Relaxed structures: P-3m1 MgI2(0001) on I222 Ag2BaSnS4(010)

4 cells of MgI2(0001) on 1 of Ag2BaSnS4(010), with [1-100] along [100]; the film is strained by −2.7% and −4.9% in the plane and +2.2% along its normal. The learned potential PET-MAD placed the film on the substrate, for up to three pairs of terminations. DFT then relaxed up to 6 Å on each side of the interface, with the rest of the substrate held and the rest of the film rigid, and the same atoms of each slab alone.

The interface (14 Ag, 7 Ba, 24 I, 12 Mg, 28 S and 7 Sn atoms), relaxed in r2SCAN+rVV10:
92
Lattice="6.8451 0 0 0 8.0893 0 0 0 60.48" pbc="T T F"
S 4.74 2.489 7.853
S 2.104 5.597 7.851
Sn 3.424 4.047 9.106
Ag 6.712 2.587 9.26
Ag 0.138 5.498 9.264
Ba 3.425 8.087 9.383
S 1.956 2.684 10.515
S 4.891 5.408 10.514
S 5.436 1.387 11.511
S 1.408 6.705 11.512
Ba 0 4.046 12.835
Sn 6.844 0.002 12.881
Ag 3.396 1.523 12.862
Ag 3.451 6.562 12.859
S 1.39 1.379 14.268
S 5.455 6.71 14.268
S 4.813 2.666 15.061
S 2.032 5.423 15.061
Ba 3.423 0 16.452
Ag 0 2.521 16.452
Sn 3.423 4.045 16.452
Ag 0 5.568 16.452
S 2.032 2.666 17.843
S 4.813 5.423 17.843
S 5.455 1.379 18.636
S 1.39 6.71 18.636
Sn 0 0 20.027
Ag 3.423 1.523 20.027
Ba 0 4.045 20.027
Ag 3.423 6.566 20.027
S 1.39 1.379 21.418
S 5.455 6.71 21.418
S 4.813 2.666 22.211
S 2.032 5.423 22.211
Ba 3.423 0 23.602
Ag 0 2.521 23.602
Sn 3.423 4.045 23.602
Ag 0 5.568 23.602
S 2.032 2.666 24.993
S 4.813 5.423 24.993
S 5.455 1.379 25.786
S 1.39 6.71 25.786
Sn 0 0 27.171
Ag 3.444 1.512 27.185
Ba 0 4.045 27.197
Ag 3.402 6.575 27.184
S 1.412 1.377 28.542
S 5.435 6.713 28.542
S 4.898 2.667 29.531
S 1.953 5.421 29.529
Ba 3.423 0.001 30.701
Ag 0.123 2.599 30.793
Ag 6.73 5.492 30.793
Sn 3.426 4.046 30.914
S 2.1 2.509 32.178
S 4.753 5.584 32.176
I 3.396 0.072 35.24
I 6.8 2.1 35.271
I 3.39 4.118 35.334
I 6.829 6.139 35.273
Mg 1.097 0.072 36.982
Mg 4.526 2.102 37.007
Mg 1.104 4.116 37.015
Mg 4.525 6.133 36.996
I 5.65 0.07 38.706
I 2.231 2.079 38.721
I 5.664 4.121 38.734
I 2.232 6.153 38.723
I 3.354 0.073 42.297
I 6.776 2.095 42.297
I 3.354 4.118 42.297
I 6.776 6.14 42.297
Mg 1.066 0.075 44.014
Mg 4.489 2.097 44.014
Mg 1.066 4.119 44.014
Mg 4.489 6.141 44.014
I 5.625 0.073 45.729
I 2.202 2.096 45.729
I 5.625 4.118 45.729
I 2.202 6.141 45.729
I 3.326 0.068 49.264
I 6.749 2.091 49.264
I 3.326 4.113 49.264
I 6.749 6.135 49.264
Mg 1.037 0.068 50.972
Mg 4.46 2.091 50.972
Mg 1.037 4.113 50.972
Mg 4.46 6.135 50.972
I 5.595 0.068 52.681
I 2.173 2.09 52.681
I 5.595 4.113 52.681
I 2.173 6.135 52.681

The strained slab of P-3m1 MgI2(0001) alone (24 I and 12 Mg atoms), relaxed in r2SCAN+rVV10:
36
Lattice="6.8451 0 0 0 8.0893 0 0 0 30.72" pbc="T T F"
I 3.399 0.075 6.691
I 6.824 2.098 6.691
I 3.401 4.119 6.692
I 6.822 6.142 6.691
Mg 1.111 0.075 8.402
Mg 4.536 2.097 8.403
Mg 1.112 4.122 8.402
Mg 4.534 6.143 8.401
I 5.668 0.075 10.116
I 2.245 2.096 10.111
I 5.668 4.119 10.113
I 2.244 6.143 10.114
I 3.361 0.078 13.645
I 6.783 2.1 13.645
I 3.361 4.123 13.645
I 6.783 6.145 13.645
Mg 1.074 0.08 15.362
Mg 4.496 2.102 15.362
Mg 1.074 4.124 15.362
Mg 4.496 6.147 15.362
I 5.632 0.079 17.078
I 2.209 2.101 17.078
I 5.632 4.123 17.078
I 2.209 6.146 17.078
I 3.334 0.073 20.612
I 6.756 2.096 20.612
I 3.334 4.118 20.612
I 6.756 6.14 20.612
Mg 1.044 0.073 22.321
Mg 4.467 2.096 22.321
Mg 1.044 4.118 22.321
Mg 4.467 6.14 22.321
I 5.602 0.073 24.029
I 2.18 2.095 24.029
I 5.602 4.118 24.029
I 2.18 6.14 24.029
